Relaxed structures from a DFT study of an O vacancy in amorphous In-Ga-Zn oxide (In:Ga:Zn = 1:3:6)

They can include metastable forms and reference structures, such as a clean host or a free molecule. Learned potentials proposed many of the starting structures, and made any amorphous part.

A periodic cell (Ga21In7O83Zn42, charge +2), relaxed in r2SCAN:
153
Lattice="12.4726 0 0 0 12.4726 0 0 0 12.4726" pbc="T T T"
Zn 1.859 2.086 0.059
O 5.577 11.377 0.136
O 2.737 5.769 0.173
O 0.626 0.643 0.346
O 8.114 0.598 0.426
Ga 2.536 9.352 0.403
Zn 9.748 11.85 0.415
Zn 12.07 8.93 0.533
Ga 9.922 6.434 0.559
Ga 8.694 9.086 0.593
O 11.63 10.84 0.793
O 3.529 0.854 0.92
O 10.827 2.625 0.896
Zn 6.304 7.391 1.345
O 7.558 3.7 1.376
O 1.386 3.292 1.507
O 8.383 7.411 1.507
Zn 1.927 11.93 1.473
Zn 6.821 12.133 1.508
O 4.754 3.595 1.604
Zn 2.999 4.558 1.586
In 8.882 2.112 1.671
In 11.945 4.296 1.673
Zn 12.007 0.851 1.914
O 9.189 10.177 2.041
O 2.161 10.001 2.07
Ga 4.426 1.839 2.22
O 10.386 5.834 2.246
O 10.185 0.415 2.3
O 11.806 8.687 2.49
Ga 11.009 10.347 2.489
O 6.141 1.291 2.563
Ga 6.274 4.236 2.563
O 0.617 6.026 2.597
O 5.278 8.572 2.565
O 6.292 6.018 2.887
O 6.69 11.065 3.039
O 1.201 0.559 3.144
Ga 11.616 7.007 3.062
Zn 8.376 6.511 3.2
O 2.815 4.449 3.54
Ga 5.209 10.127 3.49
In 1.46 2.662 3.587
O 11.707 3.482 3.655
Zn 4.95 7.074 3.732
Zn 8.164 9.98 3.693
O 3.544 1.834 3.874
O 8.562 1.978 3.925
Zn 2.325 9.256 3.859
Zn 1.948 6.106 3.981
O 11.239 11.111 4.09
Ga 6.695 1.794 4.267
O 3.645 10.772 4.263
In 9.819 0.184 4.39
O 6.054 3.594 4.353
O 8.587 5.021 4.385
O 3.224 7.454 4.435
Zn 2.701 0.04 4.473
Zn 9.755 3.489 4.53
O 8.227 8.176 4.521
Zn 4.12 3.672 4.695
O 11.308 6.833 4.878
Zn 11.936 4.921 5.017
O 5.835 9.84 5.3
O 8.484 11.248 5.283
O 1.189 9.107 5.444
Zn 12.086 10.252 5.517
O 6.009 0.908 5.662
O 1.265 2.904 5.668
O 5.849 6.87 5.69
Zn 9.747 7.64 5.71
In 7.182 5.198 5.83
O 1.07 5.75 5.825
Ga 6.851 8.414 5.814
Zn 6.689 11.609 5.914
O 10.663 0.961 6.035
O 10.742 3.932 6.226
Zn 0.248 7.492 6.208
Zn 11.957 2.353 6.322
O 3.678 4.81 6.34
Zn 3.903 6.934 6.254
Zn 4.117 10.423 6.302
O 10.636 9.202 6.474
O 2.893 12.168 6.458
Ga 1.878 4.312 6.686
Zn 9.074 10.355 6.914
Zn 4.548 0.719 7.023
O 8.83 6.395 6.996
O 3.778 8.646 7.234
O 7.696 8.989 7.329
Zn 1.731 9.432 7.396
O 0.107 10.89 7.359
O 6.533 4.353 7.509
O 5.469 11.476 7.535
Zn 11.155 0.002 7.637
Zn 4.732 3.763 7.631
Zn 9.989 4.945 7.608
Zn 1.42 12.338 7.707
O 0.094 1.379 7.878
O 0.287 8.171 8.033
O 4.198 2.056 8.3
Ga 11.366 9.505 8.289
Ga 8.414 7.627 8.398
O 10.03 11.137 8.447
O 1.628 4.095 8.469
O 9.962 8.324 9.058
Ga 4.059 8.666 9.115
Zn 6.209 5.25 9.246
O 2.428 9.573 9.324
Ga 5.832 11.527 9.332
O 10.223 4.803 9.44
In 1.17 2.216 9.456
O 7.139 6.926 9.465
O 4.431 4.389 9.624
Zn 2.69 5.383 9.562
O 1.305 0.025 9.731
O 3.851 6.995 9.771
O 5.396 9.761 9.92
O 7.356 12.366 9.891
Zn 0.94 8.262 9.958
Ga 4.359 2.576 10.096
Zn 9.139 11.658 10.11
O 12.023 9.785 10.21
Zn 2.751 11.283 10.186
O 4.36 12.333 10.215
O 0.988 6.21 10.311
Zn 11.92 4.93 10.372
O 7.08 4.032 10.486
Ga 8.881 4.282 10.595
O 12.236 3.003 10.792
Zn 10.246 9.08 10.754
O 2.698 2.446 10.877
Zn 7.503 1.448 11.109
O 9.167 2.533 11.088
O 10.695 0.207 11.188
In 0.1 11.618 11.322
Zn 7.31 6.839 11.36
O 5.553 1.977 11.463
Ga 10.878 2.038 11.547
Zn 4.176 6.71 11.693
O 9.091 10.387 11.669
O 8.878 5.709 11.769
Ga 5.553 9.712 11.808
Ga 4.659 0.375 11.967
O 2.109 10.946 12.027
Ga 1.082 6.335 12.194
O 1.167 8.206 12.22
Zn 6.315 4.059 12.276
O 4.101 8.66 12.253
O 6.995 8.674 12.274
O 11.846 5.591 12.419
O 5.837 6.017 12.393
O 10.345 8.155 12.46

A periodic cell (Ga21In7O83Zn42, charge +2), relaxed in HSE06:
153
Lattice="12.4726 0 0 0 12.4726 0 0 0 12.4726" pbc="T T T"
Zn 1.826 2.084 0.051
O 5.584 11.383 0.121
O 2.731 5.774 0.177
O 0.633 0.62 0.371
O 8.123 0.62 0.436
Ga 2.536 9.346 0.401
Zn 9.752 11.863 0.424
Zn 12.069 8.936 0.543
Ga 9.921 6.433 0.558
Ga 8.701 9.088 0.589
O 10.726 2.724 0.831
O 11.632 10.849 0.833
O 3.546 0.843 0.913
Zn 6.31 7.402 1.343
O 7.537 3.689 1.394
O 1.365 3.282 1.509
O 8.383 7.412 1.495
Zn 1.996 11.924 1.452
Zn 6.808 12.151 1.502
O 4.735 3.594 1.619
Zn 2.977 4.548 1.582
In 8.884 2.123 1.68
In 11.925 4.278 1.67
Zn 12.064 0.664 1.986
O 9.183 10.168 2.046
O 2.192 10 2.066
Ga 4.421 1.839 2.218
O 10.377 5.835 2.241
O 10.202 0.454 2.311
O 11.795 8.663 2.494
Ga 10.989 10.305 2.505
O 6.127 1.292 2.571
Ga 6.253 4.232 2.57
O 0.604 6.001 2.618
O 5.292 8.581 2.571
O 6.287 6.013 2.877
O 6.685 11.074 3.034
Ga 11.611 6.984 3.065
O 1.229 0.546 3.169
Zn 8.362 6.503 3.191
O 2.797 4.431 3.537
Ga 5.218 10.133 3.493
In 1.451 2.654 3.577
O 11.693 3.481 3.646
Zn 4.962 7.087 3.728
Zn 8.151 9.989 3.696
O 3.537 1.83 3.867
O 8.557 1.976 3.922
Zn 2.34 9.254 3.863
Zn 1.945 6.086 3.993
O 11.245 11.12 4.074
Ga 6.691 1.802 4.264
O 3.659 10.764 4.272
In 9.821 0.189 4.386
O 6.043 3.592 4.35
O 8.569 5.025 4.4
O 3.226 7.439 4.425
Zn 2.727 0.04 4.496
Zn 9.744 3.495 4.533
O 8.229 8.178 4.519
Zn 4.107 3.662 4.687
O 11.303 6.825 4.879
Zn 11.944 4.911 5.014
O 5.856 9.847 5.296
O 8.498 11.259 5.282
O 1.183 9.105 5.437
Zn 12.084 10.255 5.514
O 1.247 2.918 5.649
O 6.016 0.917 5.66
O 5.857 6.879 5.688
Zn 9.746 7.639 5.708
In 7.182 5.215 5.841
O 1.067 5.748 5.837
Ga 6.862 8.418 5.81
Zn 6.701 11.625 5.907
O 10.668 0.951 6.023
O 10.739 3.932 6.224
Zn 3.907 6.945 6.24
Zn 0.242 7.494 6.203
Zn 11.948 2.353 6.323
O 3.672 4.794 6.336
Zn 4.143 10.425 6.311
O 10.641 9.204 6.471
O 2.906 12.164 6.477
Ga 1.875 4.306 6.681
Zn 9.082 10.351 6.914
Zn 4.566 0.714 7.042
O 8.835 6.4 7.002
O 3.775 8.65 7.235
O 7.706 8.984 7.321
Zn 1.719 9.426 7.393
O 0.106 10.896 7.356
O 6.532 4.369 7.503
O 5.491 11.474 7.536
Zn 11.156 0.01 7.636
Zn 4.732 3.774 7.641
Zn 9.992 4.944 7.609
Zn 1.413 12.345 7.707
O 0.099 1.387 7.879
O 0.275 8.179 8.031
O 4.23 2.059 8.309
Ga 11.365 9.516 8.287
Ga 8.422 7.631 8.397
O 10.036 11.143 8.446
O 1.636 4.08 8.462
O 9.958 8.345 9.056
Ga 4.051 8.665 9.115
Zn 6.216 5.253 9.246
O 2.427 9.571 9.316
Ga 5.833 11.512 9.333
O 10.225 4.826 9.442
In 1.155 2.22 9.46
O 7.158 6.927 9.466
O 4.427 4.395 9.625
Zn 2.68 5.384 9.56
O 1.291 0.032 9.739
O 3.841 6.999 9.773
O 5.394 9.75 9.918
O 7.355 12.344 9.893
Zn 0.935 8.268 9.953
Ga 4.349 2.588 10.097
Zn 9.143 11.657 10.113
O 12.027 9.798 10.217
Zn 2.733 11.28 10.185
O 4.356 12.301 10.213
O 0.981 6.214 10.316
Zn 11.913 4.929 10.393
O 7.083 4.051 10.496
Ga 8.885 4.278 10.58
O 12.228 2.993 10.793
Zn 10.259 9.084 10.756
O 2.686 2.434 10.871
O 9.164 2.506 10.964
Zn 7.496 1.445 11.091
O 10.706 0.212 11.209
In 0.099 11.629 11.331
O 5.545 1.963 11.438
Zn 7.328 6.849 11.36
Ga 10.847 2.05 11.538
Zn 4.169 6.72 11.697
O 9.11 10.39 11.678
O 8.884 5.692 11.775
Ga 5.558 9.714 11.803
Ga 4.663 0.374 11.948
O 2.094 10.931 12.021
Ga 1.082 6.339 12.193
O 1.164 8.205 12.236
Zn 6.358 4.11 12.286
O 4.107 8.671 12.258
O 7.006 8.69 12.267
O 11.858 5.593 12.434
O 5.842 6.045 12.387
O 10.347 8.151 12.459

A periodic cell (Ga21In7O83Zn42, charge +2), relaxed in r2SCAN:
153
Lattice="12.4726 0 0 0 12.4726 0 0 0 12.4726" pbc="T T T"
O 2.827 5.77 0.031
O 7.108 8.635 0.046
O 12.07 5.768 0.109
O 5.955 6.076 0.084
O 10.485 8.011 0.097
O 5.864 11.52 0.151
Zn 9.528 11.856 0.234
Ga 2.447 9.195 0.385
O 8.28 0.796 0.539
Ga 9.953 6.212 0.488
O 3.645 0.887 0.728
O 11.272 2.338 0.688
Ga 8.88 8.934 0.703
O 11.392 11.504 0.955
Zn 12.356 7.778 1.052
O 7.515 3.758 1.323
In 9.222 2.623 1.419
O 1.649 3.199 1.396
O 4.842 3.639 1.439
In 12.199 4.221 1.516
Zn 3.094 4.575 1.459
Zn 6.997 12.286 1.638
O 10.124 4.814 1.717
O 8.64 7.2 1.68
Zn 6.595 7.286 1.682
Zn 11.667 0.804 1.924
Ga 4.47 1.912 2.004
O 9.137 10.283 1.972
Zn 2.045 11.428 1.959
O 1.783 9.423 2.08
O 1.015 0.479 2.361
Ga 10.962 10.45 2.423
Ga 6.263 4.269 2.546
O 11.464 8.737 2.487
O 6.111 1.323 2.576
O 0.57 6.521 2.627
O 5.26 8.429 2.655
O 10.056 1.3 2.866
O 6.666 11.058 3.041
Zn 9.187 6 3.143
O 6.316 5.964 3.21
O 3.436 5.169 3.301
Ga 5.176 10.083 3.378
In 1.311 2.202 3.474
O 12.277 3.632 3.48
O 3.518 10.968 3.477
O 3.452 1.897 3.577
Zn 4.635 6.883 3.674
Zn 8.18 10.037 3.675
Ga 12.088 7.618 3.769
Zn 2.347 9.115 3.849
Zn 1.919 6.096 3.952
O 11.152 11.227 4.05
Ga 6.519 1.799 4.32
O 5.907 3.559 4.286
Zn 3.921 3.673 4.429
O 8.525 4.733 4.395
O 10.709 6.59 4.422
Zn 3.76 0.148 4.508
O 8.093 8.354 4.594
In 9.831 0.326 4.695
O 3.119 7.595 4.697
Zn 11.638 4.848 4.792
O 8.183 1.688 4.995
O 0.629 8.613 4.975
Zn 9.253 3.182 5.235
O 5.6 9.981 5.293
O 8.463 11.268 5.319
O 5.49 0.714 5.388
In 6.904 5.393 5.447
Zn 11.979 10.183 5.432
O 1.067 1.871 5.479
O 0.804 5.655 5.567
Zn 9.625 7.677 5.621
Ga 6.729 8.576 5.811
Zn 6.694 11.722 5.824
O 5.678 7.068 5.863
O 3.336 3.871 6.191
O 10.722 3.874 6.223
O 10.732 0.964 6.403
O 3.215 12.092 6.352
Zn 1.41 0.298 6.49
Zn 3.871 7.342 6.522
O 10.6 9.149 6.472
Zn 0.97 7.39 6.59
Zn 12.073 2.421 6.692
Zn 4.332 10.53 6.682
Ga 1.832 4.667 6.798
O 8.675 6.503 6.909
Zn 9.045 10.36 6.896
O 0.459 11.047 6.879
Zn 4.604 0.755 7.232
O 6.5 4.454 7.221
Zn 4.76 3.745 7.434
Zn 9.765 5.037 7.397
O 2.522 6.313 7.449
O 7.593 9.112 7.372
O 3.623 9.025 7.588
O 5.739 11.623 7.656
Zn 1.724 9.999 7.841
Zn 11.441 12.291 7.768
O 0.774 3.798 8.013
O 0.456 1.004 8.107
O 0.412 8.439 8.118
Ga 11.197 9.287 8.298
O 4.417 2.117 8.425
Ga 8.291 7.68 8.352
O 10.167 10.975 8.408
Zn 6.329 5.272 8.992
O 9.91 8.175 9.101
O 10.192 4.689 9.173
Zn 2.936 5.834 9.322
O 4.463 4.605 9.388
In 1.298 2.174 9.52
Zn 12.118 4.727 9.464
O 7.04 6.999 9.452
Ga 4.025 9.003 9.456
Ga 5.956 11.591 9.474
O 2.408 9.975 9.701
O 1.031 6.065 9.975
Zn 9.222 11.517 10.039
O 7.502 12.407 10.022
Ga 4.472 2.857 10.105
O 3.807 7.354 10.104
Zn 0.981 8.436 10.064
O 5.563 9.858 10.121
O 11.967 9.802 10.226
O 4.386 12.343 10.279
O 7.125 4.124 10.368
Ga 8.937 4.384 10.47
O 12.215 3.094 10.566
Zn 2.632 11.661 10.7
O 2.797 2.752 10.829
Zn 10.354 8.811 10.85
O 10.678 0.218 10.989
O 1.226 0.572 11.064
Zn 7.658 1.525 11.175
Ga 10.972 2.034 11.323
O 9.243 2.748 11.329
Zn 7.259 6.913 11.346
O 5.697 2.112 11.402
O 8.952 5.907 11.499
In 12.379 11.441 11.52
O 9.213 10.244 11.629
Ga 1.224 6.129 11.786
Ga 4.918 0.476 11.93
Zn 4.323 6.862 11.912
O 1.19 8.056 12.037
Ga 5.729 9.779 12.029
Zn 6.377 4.131 12.209
O 4.174 8.848 12.414
O 1.893 10.906 12.395
Zn 2.017 1.878 12.454

A periodic cell (Ga21In7O83Zn42, charge +2), relaxed in HSE06:
153
Lattice="12.4726 0 0 0 12.4726 0 0 0 12.4726" pbc="T T T"
O 2.834 5.755 0.026
O 7.106 8.645 0.038
O 12.095 5.763 0.13
O 5.955 6.088 0.084
O 10.47 7.992 0.101
O 5.849 11.524 0.14
Zn 9.525 11.847 0.233
Ga 2.439 9.21 0.387
O 8.281 0.789 0.549
Ga 9.926 6.209 0.493
O 3.644 0.905 0.717
O 11.236 2.332 0.689
Ga 8.873 8.929 0.7
O 11.387 11.51 0.96
Zn 12.351 7.749 1.056
O 7.511 3.744 1.345
In 9.201 2.601 1.429
O 1.637 3.189 1.362
O 4.833 3.641 1.451
In 12.183 4.189 1.486
Zn 3.079 4.573 1.472
Zn 6.969 12.285 1.633
O 10.126 4.813 1.708
O 8.628 7.196 1.678
Zn 6.587 7.283 1.684
Zn 11.652 0.803 1.933
Ga 4.457 1.918 2.005
O 9.137 10.269 1.969
Zn 2.029 11.436 1.967
O 1.801 9.447 2.083
O 0.987 0.467 2.414
Ga 10.954 10.447 2.419
O 11.481 8.749 2.478
O 6.09 1.319 2.576
Ga 6.249 4.262 2.554
O 0.591 6.555 2.643
O 5.255 8.429 2.659
O 10.054 1.326 2.888
O 6.662 11.046 3.033
Zn 9.204 5.993 3.139
O 6.3 5.953 3.215
O 3.423 5.156 3.318
Ga 5.178 10.077 3.388
In 1.306 2.204 3.468
O 12.313 3.659 3.453
O 3.527 10.962 3.497
O 3.436 1.9 3.572
Zn 4.624 6.883 3.669
Zn 8.18 10.046 3.679
Ga 12.092 7.634 3.765
Zn 2.343 9.118 3.852
Zn 1.917 6.098 3.969
O 11.122 11.219 4.047
Ga 6.511 1.793 4.314
O 5.9 3.548 4.287
Zn 3.914 3.666 4.45
O 8.517 4.753 4.403
O 10.721 6.599 4.412
Zn 3.764 0.147 4.511
O 8.097 8.364 4.602
In 9.818 0.324 4.693
O 3.117 7.598 4.7
Zn 11.655 4.851 4.784
O 8.175 1.686 4.976
O 0.626 8.616 4.981
Zn 9.233 3.188 5.219
O 5.606 9.977 5.298
O 8.463 11.275 5.327
O 5.493 0.703 5.374
In 6.898 5.412 5.428
Zn 11.975 10.187 5.432
O 1.056 1.881 5.465
O 0.812 5.641 5.587
Zn 9.629 7.674 5.618
Ga 6.738 8.579 5.816
Zn 6.694 11.719 5.837
O 5.686 7.077 5.862
O 3.338 3.831 6.224
O 10.715 3.873 6.199
O 10.716 0.957 6.391
O 3.218 12.112 6.367
Zn 1.405 0.312 6.483
Zn 3.875 7.361 6.52
O 10.605 9.147 6.474
Zn 0.969 7.383 6.595
Zn 12.056 2.413 6.672
Zn 4.338 10.538 6.683
Ga 1.844 4.659 6.814
O 8.709 6.513 6.922
Zn 9.051 10.349 6.893
O 0.463 11.058 6.867
Zn 4.614 0.749 7.224
O 6.531 4.499 7.202
Zn 4.808 3.747 7.422
Zn 9.771 5.024 7.397
O 2.531 6.31 7.443
O 7.603 9.104 7.373
O 3.613 9.04 7.589
O 5.743 11.605 7.66
Zn 11.437 12.288 7.748
Zn 1.709 10.001 7.847
O 0.782 3.803 8.03
O 0.442 1.013 8.095
O 0.405 8.445 8.124
Ga 11.19 9.279 8.298
O 4.732 2.103 8.424
Ga 8.303 7.677 8.353
O 10.176 10.966 8.407
Zn 6.329 5.276 8.99
O 9.913 8.182 9.112
O 10.189 4.687 9.178
Zn 2.943 5.845 9.322
O 4.456 4.593 9.362
O 7.055 7 9.45
In 1.248 2.17 9.519
Zn 12.118 4.728 9.478
Ga 4.018 9.009 9.455
Ga 5.948 11.599 9.474
O 2.404 9.976 9.702
O 1.034 6.068 9.99
Zn 9.223 11.508 10.035
O 7.5 12.392 10.021
Ga 4.515 2.843 10.071
O 3.816 7.363 10.104
Zn 0.978 8.451 10.077
O 5.545 9.87 10.124
O 11.97 9.814 10.246
O 4.378 12.345 10.28
O 7.118 4.136 10.375
Ga 8.929 4.378 10.464
O 12.199 3.087 10.583
O 2.822 2.687 10.739
Zn 2.621 11.663 10.699
Zn 10.366 8.819 10.861
O 10.673 0.214 10.996
O 1.206 0.567 11.053
Zn 7.649 1.512 11.169
Ga 10.947 2.027 11.325
O 9.229 2.737 11.306
Zn 7.263 6.915 11.344
O 5.7 2.112 11.413
O 8.948 5.889 11.501
In 12.371 11.448 11.531
O 9.213 10.239 11.632
Ga 1.236 6.135 11.794
Ga 4.912 0.485 11.923
Zn 4.313 6.875 11.923
O 1.197 8.055 12.049
Ga 5.722 9.783 12.026
Zn 6.388 4.145 12.221
Zn 2.043 1.897 12.406
O 4.165 8.863 12.418
O 1.877 10.915 12.395

A periodic cell (Ga21In7O83Zn42, charge +2), relaxed in r2SCAN:
153
Lattice="12.4726 0 0 0 12.4726 0 0 0 12.4726" pbc="T T T"
Zn 1.824 2.057 0.07
O 2.724 5.802 0.189
O 5.538 11.356 0.173
Zn 9.691 11.853 0.344
O 8.06 0.591 0.404
Ga 2.5 9.389 0.41
Zn 12.037 8.977 0.481
Ga 9.955 6.436 0.558
Ga 8.695 9.073 0.591
O 11.655 10.906 0.752
O 3.465 0.859 0.875
O 10.832 2.681 0.957
O 7.541 3.677 1.393
Zn 6.347 7.34 1.367
O 1.39 3.324 1.483
O 8.398 7.407 1.522
Zn 6.821 12.104 1.511
In 8.88 2.106 1.608
O 4.746 3.619 1.606
Zn 2.974 4.576 1.589
Zn 1.98 11.877 1.642
Zn 11.91 0.96 1.721
In 11.958 4.332 1.706
O 9.216 10.167 2.023
Ga 4.398 1.86 2.136
O 2.237 9.973 2.119
O 10.124 0.392 2.242
O 10.409 5.884 2.273
O 11.827 8.742 2.448
Ga 11.034 10.416 2.447
O 6.072 1.242 2.527
Ga 6.279 4.208 2.593
O 0.643 6.067 2.587
O 5.301 8.527 2.563
O 1.022 0.661 2.755
O 6.309 5.985 2.915
Ga 11.655 7.071 3.05
O 6.738 11.037 3.055
Zn 8.441 6.473 3.202
In 1.431 2.582 3.548
O 2.787 4.428 3.54
Ga 5.277 10.068 3.498
O 11.707 3.491 3.68
Zn 4.966 7.042 3.747
Zn 8.228 9.95 3.688
O 3.522 1.83 3.81
O 8.504 1.92 3.943
Zn 2.384 9.278 3.913
Zn 1.96 6.105 3.987
O 11.245 11.114 4.08
Ga 6.641 1.718 4.23
O 3.752 10.774 4.283
In 9.831 0.183 4.351
O 6.036 3.523 4.364
O 8.582 4.951 4.363
Zn 9.757 3.426 4.534
O 3.253 7.439 4.467
O 8.27 8.146 4.518
Zn 4.113 3.702 4.671
Zn 3.605 0.171 4.768
O 11.348 6.857 4.864
Zn 11.915 4.94 5.012
O 5.877 9.771 5.32
O 8.503 11.246 5.28
O 5.718 0.726 5.468
O 1.227 9.109 5.458
Zn 12.119 10.254 5.493
O 1.312 2.865 5.637
O 5.882 6.824 5.71
Zn 9.786 7.625 5.72
In 7.217 5.157 5.842
O 1.072 5.731 5.82
Ga 6.908 8.352 5.824
Zn 6.71 11.566 5.878
O 10.672 0.972 6.001
O 10.752 3.913 6.229
Zn 0.289 7.49 6.211
Zn 11.991 2.345 6.289
O 3.697 4.808 6.335
Zn 3.937 6.916 6.279
Zn 4.218 10.338 6.388
O 10.673 9.197 6.456
O 3.081 12.08 6.619
Ga 1.891 4.29 6.655
Zn 9.091 10.326 6.899
O 8.854 6.357 6.972
Zn 4.668 0.638 7.322
O 3.798 8.611 7.286
O 7.742 8.938 7.337
O 0.144 10.895 7.337
Zn 1.751 9.453 7.417
O 6.568 4.271 7.505
Zn 9.998 4.885 7.625
O 5.641 11.431 7.58
Zn 11.19 12.467 7.594
Zn 4.722 3.802 7.661
Zn 1.475 12.331 7.69
O 0.149 1.361 7.831
O 0.318 8.178 8.03
Ga 11.383 9.501 8.27
O 4.258 2.089 8.369
O 1.698 4.086 8.445
Ga 8.46 7.565 8.399
O 10.055 11.125 8.404
O 9.998 8.296 9.039
Ga 4.057 8.659 9.17
Zn 6.326 5.139 9.265
O 2.441 9.59 9.365
Ga 5.905 11.459 9.401
In 1.161 2.227 9.452
O 10.15 4.92 9.46
O 7.19 6.848 9.467
Zn 2.693 5.391 9.558
O 1.327 0.023 9.702
O 4.479 4.421 9.659
O 3.812 6.997 9.814
O 7.373 12.4 9.909
Zn 0.946 8.264 9.959
O 5.445 9.705 9.953
Zn 9.149 11.689 10.056
Ga 4.358 2.627 10.16
O 12.016 9.782 10.191
O 4.386 12.261 10.219
Zn 11.89 4.999 10.335
O 0.979 6.227 10.313
Zn 2.728 11.292 10.256
O 7.145 3.895 10.523
O 12.142 3.094 10.6
Ga 8.948 4.233 10.678
Zn 10.213 9.098 10.721
O 2.682 2.463 10.885
O 10.592 0.157 11.077
Zn 7.535 1.515 11.098
O 9.274 2.518 11.223
In 0.038 11.643 11.244
Zn 7.324 6.837 11.364
O 5.532 1.964 11.498
Ga 11.056 1.972 11.583
O 9.043 10.358 11.648
Zn 4.173 6.716 11.72
O 8.852 5.671 11.837
Ga 5.544 9.689 11.851
Ga 4.655 0.357 11.96
O 2.023 11.05 12.137
Ga 1.07 6.361 12.198
O 1.152 8.241 12.21
O 4.05 8.689 12.235
Zn 6.331 4.067 12.293
O 6.981 8.645 12.298
O 0.213 1.006 12.358
O 11.833 5.621 12.433
O 5.842 6.007 12.386
O 10.337 8.155 12.429

A periodic cell (Ga21In7O83Zn42, charge +2), relaxed in HSE06:
153
Lattice="12.4726 0 0 0 12.4726 0 0 0 12.4726" pbc="T T T"
Zn 1.816 2.056 0.059
O 2.718 5.806 0.194
O 5.541 11.364 0.161
Zn 9.692 11.849 0.343
O 8.068 0.596 0.416
Ga 2.493 9.393 0.412
Zn 12.034 8.972 0.493
Ga 9.949 6.437 0.56
Ga 8.703 9.074 0.586
O 11.653 10.902 0.758
O 3.468 0.863 0.867
O 10.818 2.688 0.953
O 7.535 3.658 1.407
Zn 6.353 7.349 1.365
O 1.376 3.318 1.482
O 8.399 7.408 1.512
Zn 6.805 12.112 1.509
In 8.882 2.099 1.614
O 4.737 3.613 1.618
Zn 2.964 4.564 1.583
Zn 1.966 11.877 1.643
Zn 11.905 0.972 1.724
In 11.954 4.332 1.71
O 9.218 10.163 2.018
Ga 4.391 1.856 2.137
O 2.234 9.976 2.117
O 10.123 0.402 2.258
O 10.406 5.888 2.268
Ga 11.031 10.412 2.448
O 6.058 1.237 2.534
O 11.808 8.734 2.451
Ga 6.268 4.199 2.594
O 0.632 6.056 2.607
O 5.313 8.533 2.571
O 1.018 0.673 2.757
O 6.309 5.975 2.903
Ga 11.652 7.064 3.053
O 6.739 11.037 3.053
Zn 8.428 6.467 3.196
In 1.429 2.584 3.543
O 2.778 4.412 3.535
Ga 5.288 10.07 3.504
O 11.698 3.494 3.671
Zn 4.98 7.049 3.743
Zn 8.233 9.96 3.687
O 3.511 1.816 3.804
O 8.501 1.915 3.944
Zn 2.396 9.274 3.915
Zn 1.96 6.084 4
O 11.239 11.111 4.076
Ga 6.639 1.722 4.225
O 3.764 10.765 4.284
In 9.836 0.183 4.353
O 6.027 3.517 4.355
O 8.569 4.956 4.38
Zn 9.746 3.43 4.542
O 3.258 7.425 4.457
O 8.274 8.15 4.517
Zn 4.103 3.685 4.666
Zn 3.602 0.161 4.773
O 11.345 6.854 4.864
Zn 11.917 4.934 5.012
O 5.891 9.777 5.322
O 8.512 11.254 5.282
O 5.728 0.731 5.466
O 1.226 9.103 5.454
Zn 12.12 10.25 5.49
O 1.298 2.877 5.622
O 5.892 6.834 5.706
Zn 9.787 7.625 5.719
O 1.069 5.728 5.83
Ga 6.918 8.359 5.818
In 7.219 5.176 5.851
Zn 6.719 11.577 5.875
O 10.674 0.968 5.992
O 10.749 3.914 6.229
Zn 0.287 7.491 6.208
Zn 11.986 2.345 6.29
O 3.694 4.792 6.33
Zn 3.943 6.928 6.266
Zn 4.243 10.342 6.403
O 10.678 9.195 6.457
O 3.088 12.08 6.626
Ga 1.891 4.285 6.653
Zn 9.1 10.322 6.897
O 8.856 6.361 6.978
Zn 4.68 0.638 7.316
O 3.797 8.616 7.29
O 7.75 8.934 7.329
O 0.147 10.898 7.332
Zn 1.741 9.446 7.417
O 6.572 4.283 7.495
Zn 11.194 0 7.589
Zn 9.992 4.884 7.627
O 5.654 11.434 7.585
Zn 4.727 3.808 7.665
Zn 1.47 12.336 7.69
O 0.156 1.369 7.831
O 0.31 8.182 8.03
Ga 11.383 9.508 8.269
O 4.293 2.089 8.37
O 1.706 4.074 8.439
Ga 8.462 7.572 8.398
O 10.061 11.128 8.4
O 9.993 8.309 9.034
Ga 4.051 8.658 9.174
Zn 6.338 5.135 9.263
O 2.442 9.588 9.362
Ga 5.901 11.456 9.405
In 1.153 2.228 9.452
O 10.159 4.905 9.462
O 7.206 6.846 9.468
Zn 2.691 5.387 9.56
O 1.314 0.027 9.706
O 4.481 4.422 9.653
O 3.804 7.003 9.821
O 7.372 12.388 9.91
Zn 0.943 8.268 9.956
O 5.438 9.703 9.956
Zn 9.152 11.687 10.053
Ga 4.356 2.631 10.154
O 12.018 9.791 10.191
O 4.38 12.241 10.223
Zn 11.892 4.989 10.348
O 0.975 6.228 10.318
Zn 2.712 11.291 10.259
O 7.155 3.903 10.526
O 12.144 3.082 10.603
Ga 8.956 4.229 10.677
Zn 10.228 9.096 10.721
O 2.678 2.458 10.869
O 10.594 0.156 11.083
Zn 7.533 1.506 11.098
O 9.277 2.513 11.205
In 0.031 11.649 11.246
Zn 7.335 6.848 11.363
O 5.527 1.954 11.478
Ga 11.05 1.97 11.585
O 9.053 10.353 11.645
Zn 4.166 6.729 11.731
O 8.858 5.663 11.839
Ga 5.544 9.695 11.851
Ga 4.652 0.361 11.951
O 2.004 11.045 12.136
Ga 1.072 6.364 12.196
O 1.15 8.239 12.221
O 4.05 8.705 12.247
Zn 6.37 4.104 12.296
O 6.986 8.66 12.297
O 0.204 1.004 12.361
O 11.844 5.617 12.446
O 5.847 6.026 12.381
O 10.337 8.148 12.425
